Relaxed structures from a DFT study of these cases:
- a 2-atom Rh cluster on bare wurtzite ZnO(10-10)
- a single Rh adatom on bare wurtzite ZnO(10-10)
- a 3-atom Rh cluster on bare wurtzite ZnO(10-10)
- a 4-atom Rh cluster on bare wurtzite ZnO(10-10)
- a 5-atom Rh cluster on bare wurtzite ZnO(10-10)
- a 6-atom Rh cluster on bare wurtzite ZnO(10-10)

They can include metastable forms and reference structures, such as a clean host or a free molecule. Learned potentials proposed many of the starting structures, and made any amorphous part.

A slab (O64Rh5Zn64, net moment 5 μB), relaxed in r2SCAN+rVV10 with the first 64 atoms held:
133
Lattice="12.9027 0 0 0 10.3924 0 0 0 27.8" pbc="T T F"
O 1.607 1.972 2
O 4.833 1.972 2
O 8.059 1.972 2
O 11.284 1.972 2
O 1.607 7.168 2
O 4.833 7.168 2
O 8.059 7.168 2
O 11.284 7.168 2
Zn 1.607 0.163 2.344
Zn 4.833 0.163 2.344
Zn 8.059 0.163 2.344
Zn 11.284 0.163 2.344
Zn 1.607 5.359 2.344
Zn 4.833 5.359 2.344
Zn 8.059 5.359 2.344
Zn 11.284 5.359 2.344
Zn 3.22 2.578 2.815
Zn 6.446 2.578 2.815
Zn 9.671 2.578 2.815
Zn 12.897 2.578 2.815
Zn 3.22 7.774 2.815
Zn 6.446 7.774 2.815
Zn 9.671 7.774 2.815
Zn 12.897 7.774 2.815
O 3.22 4.541 2.964
O 6.446 4.541 2.964
O 9.671 4.541 2.964
O 12.897 4.541 2.964
O 3.22 9.737 2.964
O 6.446 9.737 2.964
O 9.671 9.737 2.964
O 12.897 9.737 2.964
O 3.22 1.941 4.765
O 6.446 1.941 4.765
O 9.671 1.941 4.765
O 12.897 1.941 4.765
O 3.22 7.137 4.765
O 6.446 7.137 4.765
O 9.671 7.137 4.765
O 12.897 7.137 4.765
Zn 3.22 5.179 4.878
Zn 6.446 5.179 4.878
Zn 9.671 5.179 4.878
Zn 12.897 5.179 4.878
Zn 3.22 10.376 4.878
Zn 6.446 10.376 4.878
Zn 9.671 10.376 4.878
Zn 12.897 10.376 4.878
Zn 1.607 2.556 5.675
Zn 4.833 2.556 5.675
Zn 8.059 2.556 5.675
Zn 11.284 2.556 5.675
Zn 1.607 7.752 5.675
Zn 4.833 7.752 5.675
Zn 8.059 7.752 5.675
Zn 11.284 7.752 5.675
O 1.607 4.53 5.758
O 4.833 4.53 5.758
O 8.059 4.53 5.758
O 11.284 4.53 5.758
O 1.607 9.726 5.758
O 4.833 9.726 5.758
O 8.059 9.726 5.758
O 11.284 9.726 5.758
O 1.593 1.914 7.519
O 4.847 1.914 7.519
O 8.066 1.924 7.552
O 11.277 1.923 7.552
Zn 8.063 5.141 7.649
Zn 11.28 5.14 7.649
Zn 1.598 5.167 7.635
Zn 4.842 5.167 7.635
O 1.611 7.137 7.567
O 4.83 7.137 7.567
O 8.057 7.12 7.566
O 11.286 7.12 7.566
Zn 1.625 10.341 7.649
Zn 4.815 10.341 7.649
Zn 8.052 10.345 7.647
Zn 11.292 10.345 7.647
Zn 3.22 2.651 8.314
Zn 0.001 2.587 8.415
Zn 6.439 2.587 8.415
Zn 9.672 7.773 8.444
Zn 9.671 2.547 8.467
Zn 3.22 7.723 8.489
Zn 12.897 7.75 8.46
Zn 6.447 7.75 8.459
O 0.004 4.549 8.57
O 6.436 4.549 8.569
O 9.671 4.513 8.56
O 3.22 4.601 8.571
O 0.01 9.709 8.566
O 3.22 9.684 8.604
O 6.43 9.709 8.566
O 9.671 9.731 8.565
O 3.22 1.946 10.09
O 6.483 1.917 10.267
O 12.859 1.917 10.267
O 9.67 1.923 10.39
O 0.028 7.107 10.387
O 3.22 7.1 10.439
O 6.414 7.108 10.386
O 9.672 7.101 10.35
Zn 3.221 0.04 10.479
Zn 0.023 5.116 10.527
Zn 3.22 5.072 10.542
Zn 6.418 5.117 10.526
Zn 9.671 5.133 10.509
Zn 6.494 10.37 10.475
Zn 9.671 10.351 10.528
Zn 12.849 10.37 10.476
Zn 8.038 2.738 11.002
Zn 11.303 2.737 11
Zn 1.612 7.934 11.041
Zn 4.829 7.934 11.04
Zn 8.058 7.897 10.983
Zn 11.286 7.897 10.983
Zn 1.635 2.476 11.099
Zn 4.804 2.478 11.099
O 8.051 4.555 11.334
O 11.292 4.554 11.334
O 8.056 9.707 11.332
O 11.286 9.708 11.332
O 1.604 4.465 11.403
O 4.837 4.466 11.403
O 1.586 9.774 11.403
O 4.855 9.773 11.403
Rh 2.017 0.832 13.022
Rh 4.43 0.835 13.024
Rh 2.036 3.37 13.327
Rh 4.407 3.372 13.329
Rh 3.221 1.894 14.934

A slab (O64Rh5Zn64, net moment 3 μB), relaxed in PBEsol with the first 64 atoms held:
133
Lattice="12.9027 0 0 0 10.3924 0 0 0 27.8" pbc="T T F"
O 1.607 1.972 2
O 4.833 1.972 2
O 8.059 1.972 2
O 11.284 1.972 2
O 1.607 7.168 2
O 4.833 7.168 2
O 8.059 7.168 2
O 11.284 7.168 2
Zn 1.607 0.163 2.344
Zn 4.833 0.163 2.344
Zn 8.059 0.163 2.344
Zn 11.284 0.163 2.344
Zn 1.607 5.359 2.344
Zn 4.833 5.359 2.344
Zn 8.059 5.359 2.344
Zn 11.284 5.359 2.344
Zn 3.22 2.578 2.815
Zn 6.446 2.578 2.815
Zn 9.671 2.578 2.815
Zn 12.897 2.578 2.815
Zn 3.22 7.774 2.815
Zn 6.446 7.774 2.815
Zn 9.671 7.774 2.815
Zn 12.897 7.774 2.815
O 3.22 4.541 2.964
O 6.446 4.541 2.964
O 9.671 4.541 2.964
O 12.897 4.541 2.964
O 3.22 9.737 2.964
O 6.446 9.737 2.964
O 9.671 9.737 2.964
O 12.897 9.737 2.964
O 3.22 1.941 4.765
O 6.446 1.941 4.765
O 9.671 1.941 4.765
O 12.897 1.941 4.765
O 3.22 7.137 4.765
O 6.446 7.137 4.765
O 9.671 7.137 4.765
O 12.897 7.137 4.765
Zn 3.22 5.179 4.878
Zn 6.446 5.179 4.878
Zn 9.671 5.179 4.878
Zn 12.897 5.179 4.878
Zn 3.22 10.376 4.878
Zn 6.446 10.376 4.878
Zn 9.671 10.376 4.878
Zn 12.897 10.376 4.878
Zn 1.607 2.556 5.675
Zn 4.833 2.556 5.675
Zn 8.059 2.556 5.675
Zn 11.284 2.556 5.675
Zn 1.607 7.752 5.675
Zn 4.833 7.752 5.675
Zn 8.059 7.752 5.675
Zn 11.284 7.752 5.675
O 1.607 4.53 5.758
O 4.833 4.53 5.758
O 8.059 4.53 5.758
O 11.284 4.53 5.758
O 1.607 9.726 5.758
O 4.833 9.726 5.758
O 8.059 9.726 5.758
O 11.284 9.726 5.758
O 8.039 1.924 7.534
O 11.304 1.924 7.534
O 1.587 1.941 7.583
O 4.853 1.941 7.583
Zn 8.01 5.173 7.614
Zn 11.332 5.173 7.614
O 1.606 7.119 7.569
O 4.834 7.119 7.569
O 8.044 7.147 7.568
O 11.299 7.147 7.568
Zn 1.603 10.358 7.648
Zn 4.837 10.358 7.648
Zn 8.056 10.358 7.637
Zn 11.287 10.358 7.637
Zn 1.603 5.134 7.662
Zn 4.837 5.134 7.662
Zn 9.671 2.6 8.39
O 9.671 4.567 8.424
Zn 9.671 7.772 8.428
Zn 3.22 2.562 8.46
Zn 6.485 2.581 8.506
Zn 12.857 2.581 8.506
Zn 0.007 7.763 8.475
Zn 3.22 7.77 8.452
Zn 6.433 7.763 8.475
O 3.22 4.527 8.578
O 6.456 4.549 8.608
O 12.886 4.549 8.608
O 3.22 9.734 8.572
O 6.456 9.729 8.592
O 9.671 9.724 8.576
O 12.886 9.729 8.592
O 9.671 1.982 10.19
Zn 9.672 5.113 10.285
O 9.671 7.118 10.344
Zn 9.671 0.073 10.425
O 3.22 1.927 10.393
O 6.495 1.971 10.408
O 12.848 1.971 10.408
O 3.22 7.117 10.375
O 6.444 7.084 10.395
O 12.899 7.084 10.395
Zn 0.027 0.021 10.49
Zn 6.414 0.021 10.49
Zn 3.22 5.146 10.534
Zn 3.22 10.354 10.533
Zn 6.501 5.091 10.583
Zn 12.842 5.091 10.583
Zn 1.59 2.748 10.986
Zn 4.85 2.748 10.986
Zn 8.058 7.841 11.019
Zn 11.284 7.841 11.019
Zn 1.606 7.939 10.978
Zn 4.834 7.94 10.979
Zn 8.147 2.535 11.411
Zn 11.196 2.535 11.411
O 1.596 4.559 11.362
O 4.845 4.559 11.362
O 8.178 4.561 11.381
O 11.165 4.56 11.382
O 1.593 9.747 11.352
O 4.847 9.747 11.352
O 8.044 9.684 11.375
O 11.299 9.684 11.375
Rh 8.493 0.564 12.931
Rh 10.85 0.564 12.931
Rh 9.671 3.884 12.894
Rh 8.475 2.397 14.376
Rh 10.866 2.396 14.377

A slab (O64Rh5Zn64, net moment 3 μB), relaxed in rev-vdW-DF2 with the first 64 atoms held:
133
Lattice="12.9027 0 0 0 10.3924 0 0 0 27.8" pbc="T T F"
O 1.607 1.972 2
O 4.833 1.972 2
O 8.059 1.972 2
O 11.284 1.972 2
O 1.607 7.168 2
O 4.833 7.168 2
O 8.059 7.168 2
O 11.284 7.168 2
Zn 1.607 0.163 2.344
Zn 4.833 0.163 2.344
Zn 8.059 0.163 2.344
Zn 11.284 0.163 2.344
Zn 1.607 5.359 2.344
Zn 4.833 5.359 2.344
Zn 8.059 5.359 2.344
Zn 11.284 5.359 2.344
Zn 3.22 2.578 2.815
Zn 6.446 2.578 2.815
Zn 9.671 2.578 2.815
Zn 12.897 2.578 2.815
Zn 3.22 7.774 2.815
Zn 6.446 7.774 2.815
Zn 9.671 7.774 2.815
Zn 12.897 7.774 2.815
O 3.22 4.541 2.964
O 6.446 4.541 2.964
O 9.671 4.541 2.964
O 12.897 4.541 2.964
O 3.22 9.737 2.964
O 6.446 9.737 2.964
O 9.671 9.737 2.964
O 12.897 9.737 2.964
O 3.22 1.941 4.765
O 6.446 1.941 4.765
O 9.671 1.941 4.765
O 12.897 1.941 4.765
O 3.22 7.137 4.765
O 6.446 7.137 4.765
O 9.671 7.137 4.765
O 12.897 7.137 4.765
Zn 3.22 5.179 4.878
Zn 6.446 5.179 4.878
Zn 9.671 5.179 4.878
Zn 12.897 5.179 4.878
Zn 3.22 10.376 4.878
Zn 6.446 10.376 4.878
Zn 9.671 10.376 4.878
Zn 12.897 10.376 4.878
Zn 1.607 2.556 5.675
Zn 4.833 2.556 5.675
Zn 8.059 2.556 5.675
Zn 11.284 2.556 5.675
Zn 1.607 7.752 5.675
Zn 4.833 7.752 5.675
Zn 8.059 7.752 5.675
Zn 11.284 7.752 5.675
O 1.607 4.53 5.758
O 4.833 4.53 5.758
O 8.059 4.53 5.758
O 11.284 4.53 5.758
O 1.607 9.726 5.758
O 4.833 9.726 5.758
O 8.059 9.726 5.758
O 11.284 9.726 5.758
O 1.588 1.943 7.606
O 4.852 1.944 7.606
O 8.04 1.926 7.557
O 11.303 1.926 7.557
Zn 8.01 5.161 7.638
Zn 11.333 5.161 7.638
O 1.607 7.121 7.591
O 4.833 7.121 7.591
O 8.043 7.146 7.587
O 11.3 7.146 7.587
Zn 1.604 5.126 7.687
Zn 4.836 5.126 7.687
Zn 8.054 10.348 7.661
Zn 11.289 10.348 7.661
Zn 1.604 10.351 7.674
Zn 4.836 10.351 7.674
Zn 3.22 2.55 8.523
Zn 9.671 2.578 8.461
O 9.671 4.559 8.478
Zn 0.006 7.749 8.533
Zn 6.434 7.749 8.533
Zn 3.22 7.758 8.513
Zn 9.671 7.757 8.484
Zn 6.485 2.567 8.567
Zn 12.857 2.567 8.567
O 3.22 4.529 8.639
O 3.22 9.735 8.633
O 6.455 9.728 8.647
O 9.671 9.722 8.623
O 12.888 9.728 8.647
O 6.455 4.548 8.664
O 12.888 4.548 8.664
O 9.671 1.974 10.284
Zn 9.671 5.093 10.354
O 9.671 7.112 10.412
Zn 9.671 0.053 10.493
O 3.22 1.926 10.471
O 6.499 1.966 10.484
O 12.843 1.966 10.484
O 3.22 7.117 10.453
O 6.445 7.084 10.468
O 12.898 7.084 10.468
Zn 0.021 0.004 10.565
Zn 6.42 0.004 10.565
Zn 3.22 5.133 10.615
Zn 3.22 10.342 10.615
Zn 6.498 5.079 10.658
Zn 12.845 5.08 10.658
Zn 1.585 2.72 11.138
Zn 4.855 2.72 11.138
Zn 1.604 7.915 11.129
Zn 4.836 7.916 11.129
Zn 8.064 7.809 11.166
Zn 11.279 7.81 11.166
Zn 8.146 2.527 11.54
Zn 11.196 2.527 11.539
O 1.595 4.551 11.481
O 4.844 4.551 11.481
O 8.18 4.562 11.482
O 11.162 4.562 11.483
O 1.589 9.744 11.469
O 4.851 9.744 11.469
O 8.054 9.676 11.482
O 11.289 9.677 11.482
Rh 9.671 3.899 13.045
Rh 8.484 0.551 13.079
Rh 10.859 0.552 13.079
Rh 8.463 2.397 14.543
Rh 10.88 2.398 14.543

A slab (O64Rh5Zn64, net moment 4.9 μB), relaxed in PBEsol with the first 64 atoms held:
133
Lattice="12.9027 0 0 0 10.3924 0 0 0 27.8" pbc="T T F"
O 1.607 1.972 2
O 4.833 1.972 2
O 8.059 1.972 2
O 11.284 1.972 2
O 1.607 7.168 2
O 4.833 7.168 2
O 8.059 7.168 2
O 11.284 7.168 2
Zn 1.607 0.163 2.344
Zn 4.833 0.163 2.344
Zn 8.059 0.163 2.344
Zn 11.284 0.163 2.344
Zn 1.607 5.359 2.344
Zn 4.833 5.359 2.344
Zn 8.059 5.359 2.344
Zn 11.284 5.359 2.344
Zn 3.22 2.578 2.815
Zn 6.446 2.578 2.815
Zn 9.671 2.578 2.815
Zn 12.897 2.578 2.815
Zn 3.22 7.774 2.815
Zn 6.446 7.774 2.815
Zn 9.671 7.774 2.815
Zn 12.897 7.774 2.815
O 3.22 4.541 2.964
O 6.446 4.541 2.964
O 9.671 4.541 2.964
O 12.897 4.541 2.964
O 3.22 9.737 2.964
O 6.446 9.737 2.964
O 9.671 9.737 2.964
O 12.897 9.737 2.964
O 3.22 1.941 4.765
O 6.446 1.941 4.765
O 9.671 1.941 4.765
O 12.897 1.941 4.765
O 3.22 7.137 4.765
O 6.446 7.137 4.765
O 9.671 7.137 4.765
O 12.897 7.137 4.765
Zn 3.22 5.179 4.878
Zn 6.446 5.179 4.878
Zn 9.671 5.179 4.878
Zn 12.897 5.179 4.878
Zn 3.22 10.376 4.878
Zn 6.446 10.376 4.878
Zn 9.671 10.376 4.878
Zn 12.897 10.376 4.878
Zn 1.607 2.556 5.675
Zn 4.833 2.556 5.675
Zn 8.059 2.556 5.675
Zn 11.284 2.556 5.675
Zn 1.607 7.752 5.675
Zn 4.833 7.752 5.675
Zn 8.059 7.752 5.675
Zn 11.284 7.752 5.675
O 1.607 4.53 5.758
O 4.833 4.53 5.758
O 8.059 4.53 5.758
O 11.284 4.53 5.758
O 1.607 9.726 5.758
O 4.833 9.726 5.758
O 8.059 9.726 5.758
O 11.284 9.726 5.758
O 1.59 1.918 7.526
O 4.85 1.918 7.526
O 8.064 1.923 7.557
O 11.278 1.923 7.557
Zn 1.599 5.172 7.636
Zn 4.842 5.172 7.636
O 1.612 7.142 7.577
O 4.828 7.142 7.577
O 8.054 7.122 7.575
O 11.288 7.122 7.575
Zn 1.623 10.342 7.646
Zn 4.817 10.342 7.646
Zn 8.053 10.342 7.648
Zn 11.289 10.342 7.648
Zn 8.061 5.142 7.652
Zn 11.282 5.142 7.652
Zn 3.22 2.666 8.299
Zn 6.443 2.596 8.418
Zn 12.9 2.596 8.417
Zn 9.671 2.553 8.466
Zn 3.22 7.728 8.503
Zn 6.445 7.753 8.472
Zn 9.671 7.774 8.451
Zn 12.897 7.753 8.472
O 9.671 4.519 8.576
O 0.008 4.558 8.594
O 3.22 4.613 8.597
O 6.432 4.558 8.595
O 0.011 9.716 8.582
O 3.22 9.693 8.619
O 6.428 9.716 8.583
O 9.671 9.734 8.582
O 3.22 1.961 10.082
O 6.487 1.927 10.284
O 12.855 1.927 10.283
O 9.671 1.921 10.396
O 0.033 7.12 10.415
O 6.406 7.12 10.415
O 9.671 7.107 10.369
Zn 3.22 0.055 10.477
Zn 9.671 5.142 10.526
O 3.22 7.119 10.473
Zn 9.671 10.35 10.545
Zn 6.509 10.378 10.481
Zn 12.833 10.378 10.481
Zn 0.02 5.13 10.55
Zn 3.22 5.091 10.564
Zn 6.42 5.13 10.551
Zn 8.052 2.767 10.983
Zn 11.29 2.767 10.983
Zn 8.059 7.918 10.984
Zn 11.284 7.919 10.984
Zn 1.635 2.493 11.071
Zn 4.805 2.493 11.073
Zn 1.61 7.968 11.056
Zn 4.83 7.968 11.056
O 8.051 4.571 11.37
O 11.292 4.571 11.37
O 8.056 9.723 11.372
O 11.286 9.723 11.372
O 1.582 9.811 11.445
O 4.857 9.811 11.445
O 1.606 4.479 11.453
O 4.834 4.479 11.454
Rh 2.03 0.849 13.001
Rh 4.408 0.849 13.002
Rh 2.038 3.371 13.304
Rh 4.4 3.371 13.305
Rh 3.218 1.917 14.917

A slab (O64Rh5Zn64, net moment 5 μB), relaxed in rev-vdW-DF2 with the first 64 atoms held:
133
Lattice="12.9027 0 0 0 10.3924 0 0 0 27.8" pbc="T T F"
O 1.607 1.972 2
O 4.833 1.972 2
O 8.059 1.972 2
O 11.284 1.972 2
O 1.607 7.168 2
O 4.833 7.168 2
O 8.059 7.168 2
O 11.284 7.168 2
Zn 1.607 0.163 2.344
Zn 4.833 0.163 2.344
Zn 8.059 0.163 2.344
Zn 11.284 0.163 2.344
Zn 1.607 5.359 2.344
Zn 4.833 5.359 2.344
Zn 8.059 5.359 2.344
Zn 11.284 5.359 2.344
Zn 3.22 2.578 2.815
Zn 6.446 2.578 2.815
Zn 9.671 2.578 2.815
Zn 12.897 2.578 2.815
Zn 3.22 7.774 2.815
Zn 6.446 7.774 2.815
Zn 9.671 7.774 2.815
Zn 12.897 7.774 2.815
O 3.22 4.541 2.964
O 6.446 4.541 2.964
O 9.671 4.541 2.964
O 12.897 4.541 2.964
O 3.22 9.737 2.964
O 6.446 9.737 2.964
O 9.671 9.737 2.964
O 12.897 9.737 2.964
O 3.22 1.941 4.765
O 6.446 1.941 4.765
O 9.671 1.941 4.765
O 12.897 1.941 4.765
O 3.22 7.137 4.765
O 6.446 7.137 4.765
O 9.671 7.137 4.765
O 12.897 7.137 4.765
Zn 3.22 5.179 4.878
Zn 6.446 5.179 4.878
Zn 9.671 5.179 4.878
Zn 12.897 5.179 4.878
Zn 3.22 10.376 4.878
Zn 6.446 10.376 4.878
Zn 9.671 10.376 4.878
Zn 12.897 10.376 4.878
Zn 1.607 2.556 5.675
Zn 4.833 2.556 5.675
Zn 8.059 2.556 5.675
Zn 11.284 2.556 5.675
Zn 1.607 7.752 5.675
Zn 4.833 7.752 5.675
Zn 8.059 7.752 5.675
Zn 11.284 7.752 5.675
O 1.607 4.53 5.758
O 4.833 4.53 5.758
O 8.059 4.53 5.758
O 11.284 4.53 5.758
O 1.607 9.726 5.758
O 4.833 9.726 5.758
O 8.059 9.726 5.758
O 11.284 9.726 5.758
O 1.591 1.921 7.548
O 4.848 1.921 7.548
O 8.066 1.927 7.58
O 11.277 1.927 7.58
O 1.611 7.141 7.597
O 4.829 7.141 7.597
O 8.056 7.124 7.596
O 11.286 7.123 7.595
Zn 8.063 5.133 7.677
Zn 11.28 5.133 7.677
Zn 1.597 5.159 7.662
Zn 4.843 5.159 7.662
Zn 1.619 10.334 7.67
Zn 4.821 10.334 7.67
Zn 8.056 10.336 7.673
Zn 11.286 10.336 7.673
Zn 3.22 2.639 8.379
Zn 9.671 2.539 8.533
Zn 6.442 2.579 8.482
Zn 12.9 2.579 8.482
Zn 6.446 7.739 8.529
Zn 12.896 7.738 8.529
Zn 9.671 7.761 8.514
O 9.671 4.52 8.636
O 0.005 4.556 8.648
O 3.22 4.605 8.647
O 6.435 4.556 8.648
Zn 3.22 7.713 8.556
O 0.008 9.714 8.635
O 6.432 9.714 8.635
O 9.671 9.735 8.643
O 3.22 9.69 8.658
O 3.22 1.952 10.183
O 6.482 1.923 10.361
O 12.859 1.923 10.361
O 9.671 7.104 10.446
Zn 3.22 0.029 10.537
O 9.671 1.922 10.478
O 0.029 7.116 10.485
O 3.22 7.116 10.538
O 6.411 7.116 10.485
Zn 0.018 5.114 10.624
Zn 3.22 5.077 10.63
Zn 6.423 5.114 10.624
Zn 9.672 5.125 10.606
Zn 9.671 10.34 10.629
Zn 6.504 10.361 10.555
Zn 12.839 10.361 10.555
Zn 8.043 2.734 11.143
Zn 11.299 2.733 11.143
Zn 8.06 7.894 11.135
Zn 11.283 7.894 11.135
Zn 1.634 2.477 11.213
Zn 4.804 2.478 11.212
Zn 1.608 7.934 11.201
Zn 4.832 7.934 11.201
O 8.05 4.562 11.486
O 11.293 4.562 11.487
O 8.052 9.72 11.486
O 11.291 9.72 11.486
O 1.592 9.801 11.541
O 4.848 9.801 11.54
O 1.608 4.482 11.553
O 4.832 4.482 11.552
Rh 2.015 0.828 13.164
Rh 4.425 0.828 13.163
Rh 2.026 3.388 13.459
Rh 4.414 3.388 13.459
Rh 3.219 1.922 15.083

A slab (O64Rh6Zn64, net moment 5.9 μB), relaxed in r2SCAN+rVV10 with the first 64 atoms held:
134
Lattice="12.9027 0 0 0 10.3924 0 0 0 27.8" pbc="T T F"
O 1.607 1.972 2
O 4.833 1.972 2
O 8.059 1.972 2
O 11.284 1.972 2
O 1.607 7.168 2
O 4.833 7.168 2
O 8.059 7.168 2
O 11.284 7.168 2
Zn 1.607 0.163 2.344
Zn 4.833 0.163 2.344
Zn 8.059 0.163 2.344
Zn 11.284 0.163 2.344
Zn 1.607 5.359 2.344
Zn 4.833 5.359 2.344
Zn 8.059 5.359 2.344
Zn 11.284 5.359 2.344
Zn 3.22 2.578 2.815
Zn 6.446 2.578 2.815
Zn 9.671 2.578 2.815
Zn 12.897 2.578 2.815
Zn 3.22 7.774 2.815
Zn 6.446 7.774 2.815
Zn 9.671 7.774 2.815
Zn 12.897 7.774 2.815
O 3.22 4.541 2.964
O 6.446 4.541 2.964
O 9.671 4.541 2.964
O 12.897 4.541 2.964
O 3.22 9.737 2.964
O 6.446 9.737 2.964
O 9.671 9.737 2.964
O 12.897 9.737 2.964
O 3.22 1.941 4.765
O 6.446 1.941 4.765
O 9.671 1.941 4.765
O 12.897 1.941 4.765
O 3.22 7.137 4.765
O 6.446 7.137 4.765
O 9.671 7.137 4.765
O 12.897 7.137 4.765
Zn 3.22 5.179 4.878
Zn 6.446 5.179 4.878
Zn 9.671 5.179 4.878
Zn 12.897 5.179 4.878
Zn 3.22 10.376 4.878
Zn 6.446 10.376 4.878
Zn 9.671 10.376 4.878
Zn 12.897 10.376 4.878
Zn 1.607 2.556 5.675
Zn 4.833 2.556 5.675
Zn 8.059 2.556 5.675
Zn 11.284 2.556 5.675
Zn 1.607 7.752 5.675
Zn 4.833 7.752 5.675
Zn 8.059 7.752 5.675
Zn 11.284 7.752 5.675
O 1.607 4.53 5.758
O 4.833 4.53 5.758
O 8.059 4.53 5.758
O 11.284 4.53 5.758
O 1.607 9.726 5.758
O 4.833 9.726 5.758
O 8.059 9.726 5.758
O 11.284 9.726 5.758
O 1.623 7.119 7.526
O 11.269 7.118 7.527
O 1.609 1.941 7.569
O 4.83 1.925 7.571
O 8.062 1.925 7.572
O 11.283 1.941 7.569
Zn 4.828 5.148 7.646
Zn 8.063 5.149 7.647
Zn 1.603 5.153 7.634
Zn 11.289 5.153 7.635
O 4.838 7.121 7.558
O 8.053 7.121 7.558
Zn 4.837 10.337 7.65
Zn 8.055 10.337 7.65
Zn 1.622 10.364 7.629
Zn 11.269 10.363 7.628
Zn 12.897 7.852 8.316
Zn 6.446 2.576 8.448
Zn 3.216 7.789 8.424
Zn 9.676 7.787 8.424
Zn 12.897 2.524 8.474
Zn 3.222 2.554 8.466
Zn 9.671 2.555 8.466
Zn 6.445 7.745 8.469
O 3.203 4.516 8.574
O 6.446 4.536 8.574
O 9.688 4.517 8.576
O 12.897 4.486 8.563
O 6.446 9.713 8.567
O 3.209 9.752 8.584
O 9.682 9.751 8.583
O 12.897 9.804 8.565
O 12.898 7.137 10.094
O 3.253 7.123 10.284
O 9.638 7.123 10.284
O 3.178 1.923 10.406
O 6.446 1.907 10.36
O 9.716 1.921 10.406
O 12.898 1.937 10.438
Zn 12.896 5.223 10.398
O 6.445 7.12 10.398
Zn 3.27 5.182 10.473
Zn 6.447 5.153 10.532
Zn 9.621 5.182 10.476
Zn 3.187 10.319 10.535
Zn 6.445 10.33 10.512
Zn 9.707 10.317 10.534
Zn 12.898 10.307 10.51
Zn 4.833 2.703 10.992
Zn 8.061 2.7 10.992
Zn 4.817 7.938 11.012
Zn 8.073 7.94 11.008
Zn 1.603 2.766 11.051
Zn 11.289 2.767 11.05
Zn 1.573 7.669 11.104
Zn 11.319 7.665 11.104
O 4.825 4.517 11.341
O 8.066 4.514 11.342
O 4.819 9.756 11.344
O 8.072 9.758 11.342
O 1.599 4.618 11.402
O 11.292 4.618 11.403
O 1.585 9.677 11.405
O 11.309 9.674 11.404
Rh 1.2 6.011 13.048
Rh 11.696 6.007 13.05
Rh 1.185 8.622 13.304
Rh 11.712 8.618 13.303
Rh 1.16 7.135 15.182
Rh 11.744 7.131 15.181

A slab (O64Rh6Zn64, net moment 4 μB), relaxed in r2SCAN+rVV10 with the first 64 atoms held:
134
Lattice="12.9027 0 0 0 10.3924 0 0 0 27.8" pbc="T T F"
O 1.607 1.972 2
O 4.833 1.972 2
O 8.059 1.972 2
O 11.284 1.972 2
O 1.607 7.168 2
O 4.833 7.168 2
O 8.059 7.168 2
O 11.284 7.168 2
Zn 1.607 0.163 2.344
Zn 4.833 0.163 2.344
Zn 8.059 0.163 2.344
Zn 11.284 0.163 2.344
Zn 1.607 5.359 2.344
Zn 4.833 5.359 2.344
Zn 8.059 5.359 2.344
Zn 11.284 5.359 2.344
Zn 3.22 2.578 2.815
Zn 6.446 2.578 2.815
Zn 9.671 2.578 2.815
Zn 12.897 2.578 2.815
Zn 3.22 7.774 2.815
Zn 6.446 7.774 2.815
Zn 9.671 7.774 2.815
Zn 12.897 7.774 2.815
O 3.22 4.541 2.964
O 6.446 4.541 2.964
O 9.671 4.541 2.964
O 12.897 4.541 2.964
O 3.22 9.737 2.964
O 6.446 9.737 2.964
O 9.671 9.737 2.964
O 12.897 9.737 2.964
O 3.22 1.941 4.765
O 6.446 1.941 4.765
O 9.671 1.941 4.765
O 12.897 1.941 4.765
O 3.22 7.137 4.765
O 6.446 7.137 4.765
O 9.671 7.137 4.765
O 12.897 7.137 4.765
Zn 3.22 5.179 4.878
Zn 6.446 5.179 4.878
Zn 9.671 5.179 4.878
Zn 12.897 5.179 4.878
Zn 3.22 10.376 4.878
Zn 6.446 10.376 4.878
Zn 9.671 10.376 4.878
Zn 12.897 10.376 4.878
Zn 1.607 2.556 5.675
Zn 4.833 2.556 5.675
Zn 8.059 2.556 5.675
Zn 11.284 2.556 5.675
Zn 1.607 7.752 5.675
Zn 4.833 7.752 5.675
Zn 8.059 7.752 5.675
Zn 11.284 7.752 5.675
O 1.607 4.53 5.758
O 4.833 4.53 5.758
O 8.059 4.53 5.758
O 11.284 4.53 5.758
O 1.607 9.726 5.758
O 4.833 9.726 5.758
O 8.059 9.726 5.758
O 11.284 9.726 5.758
O 1.62 1.928 7.535
O 11.271 1.928 7.534
O 4.822 1.935 7.575
O 8.07 1.935 7.575
Zn 1.648 5.184 7.596
Zn 4.854 5.167 7.631
Zn 8.038 5.168 7.631
Zn 11.243 5.184 7.596
O 1.604 7.149 7.563
O 4.811 7.147 7.587
O 8.08 7.147 7.587
O 11.287 7.149 7.563
Zn 1.608 10.361 7.632
Zn 11.283 10.361 7.632
Zn 4.826 10.349 7.653
Zn 8.066 10.349 7.653
Zn 12.897 2.563 8.423
O 12.897 4.527 8.386
Zn 3.189 2.558 8.491
Zn 6.446 2.573 8.454
Zn 9.702 2.557 8.491
O 3.234 4.531 8.523
O 9.657 4.531 8.523
Zn 3.182 7.779 8.516
Zn 6.446 7.77 8.462
Zn 9.71 7.779 8.515
Zn 12.897 7.8 8.481
O 6.446 4.54 8.574
O 3.201 9.742 8.586
O 6.446 9.733 8.567
O 9.69 9.743 8.586
O 12.897 9.752 8.564
O 12.897 1.874 10.225
Zn 12.897 5.264 10.167
O 12.897 7.206 10.344
O 3.159 1.91 10.382
O 6.446 1.941 10.378
O 9.733 1.911 10.383
Zn 3.305 5.193 10.398
Zn 9.587 5.193 10.397
O 6.446 7.12 10.39
O 3.174 7.153 10.422
O 9.717 7.153 10.421
Zn 6.446 5.142 10.538
Zn 3.186 10.324 10.51
Zn 9.705 10.324 10.51
Zn 12.897 10.286 10.464
Zn 6.446 10.362 10.52
Zn 4.787 2.699 10.982
Zn 8.105 2.699 10.982
O 1.583 4.495 11.027
O 11.309 4.496 11.028
Zn 4.818 7.939 10.998
Zn 8.074 7.939 10.998
Zn 1.507 2.522 11.313
Zn 11.384 2.523 11.313
O 4.816 4.522 11.331
O 8.076 4.523 11.332
O 4.818 9.758 11.332
O 8.073 9.758 11.332
Zn 1.552 7.62 11.516
Zn 11.339 7.619 11.516
O 1.609 9.607 11.482
O 11.283 9.606 11.481
Rh 1.175 5.24 12.8
Rh 11.706 5.24 12.802
Rh 1.148 0.604 12.999
Rh 11.741 0.602 12.999
Rh 1.157 2.919 13.81
Rh 11.729 2.918 13.81
